Relaxed crystal structures

Pd6CuTe (C2/m), relaxed in r2SCAN:
{"group": "C2/m", "cell": {"a": 8.551, "b": 4.11, "c": 7.918, "beta": 117.84}, "sites": [["Pd", "4i", 0.2396, 0, 0.8751], ["Pd", "4i", 0.2498, 0, 0.3697], ["Pd", "4i", 0.4973, 0, 0.7699], ["Cu", "2a", 0, 0, 0], ["Te", "2c", 0, 0, 0.5]]}

KBa3CuTe4 (R3m), relaxed in r2SCAN:
{"group": "R3m", "cell": {"a": 9.829, "c": 12.724}, "sites": [["K", "3a", 0, 0, 0.715], ["Ba", "9b", 0.1653, 0.8347, 0.1036], ["Cu", "3a", 0, 0, 0.9434], ["Te", "3a", 0, 0, 0.275], ["Te", "9b", 0.8492, 0.1508, 0.9256]]}

KBa3CuTe4 (R3m), relaxed in r2SCANh:
{"group": "R3m", "cell": {"a": 9.828, "c": 12.709}, "sites": [["K", "3a", 0, 0, 0.715], ["Ba", "9b", 0.1654, 0.8346, 0.1037], ["Cu", "3a", 0, 0, 0.943], ["Te", "3a", 0, 0, 0.2749], ["Te", "9b", 0.849, 0.151, 0.9256]]}

NaBa3CuTe4 (R3m), relaxed in r2SCAN:
{"group": "R3m", "cell": {"a": 9.69, "c": 12.673}, "sites": [["Na", "3a", 0, 0, 0.718], ["Ba", "9b", 0.1661, 0.8339, 0.1074], ["Cu", "3a", 0, 0, 0.9397], ["Te", "3a", 0, 0, 0.2766], ["Te", "9b", 0.8463, 0.1537, 0.9298]]}

SrLaCuTe3 (Pnma), relaxed in r2SCAN:
{"group": "Pnma", "cell": {"a": 11.959, "b": 4.448, "c": 14.572}, "sites": [["Sr", "4c", 0.7862, 0.25, 0.0001], ["La", "4c", 0.0213, 0.25, 0.7374], ["Cu", "4c", 0.2335, 0.25, 0.222], ["Te", "4c", 0.0527, 0.25, 0.1145], ["Te", "4c", 0.3936, 0.25, 0.0985], ["Te", "4c", 0.2649, 0.25, 0.8279]]}

BaLaCuTe3 (Pnma), relaxed in r2SCAN:
{"group": "Pnma", "cell": {"a": 12.736, "b": 4.67, "c": 13.009}, "sites": [["Ba", "4c", 0.309, 0.25, 1.0004], ["La", "4c", 0.4813, 0.25, 0.3163], ["Cu", "4c", 0.2391, 0.25, 0.7072], ["Te", "4c", 0.0458, 0.25, 0.6436], ["Te", "4c", 0.39, 0.25, 0.5613], ["Te", "4c", 0.2226, 0.25, 0.2972]]}
